Relaxed crystal structures

ErCuSe2 (P3m1), relaxed in r2SCANh:
{"group": "P3m1", "cell": {"a": 4.048, "c": 6.386}, "sites": [["Er", "1a", 0, 0, 0], ["Cu", "1b", "1/3", "2/3", 0.3877], ["Se", "1b", "1/3", "2/3", 0.7668], ["Se", "1c", "2/3", "1/3", 0.2683]]}

LuAgTe2 (P3m1), relaxed in r2SCANh:
{"group": "P3m1", "cell": {"a": 4.396, "c": 7.413}, "sites": [["Ag", "1a", 0, 0, 0], ["Lu", "1b", "1/3", "2/3", 0.4166], ["Te", "1a", 0, 0, 0.6315], ["Te", "1c", "2/3", "1/3", 0.1775]]}
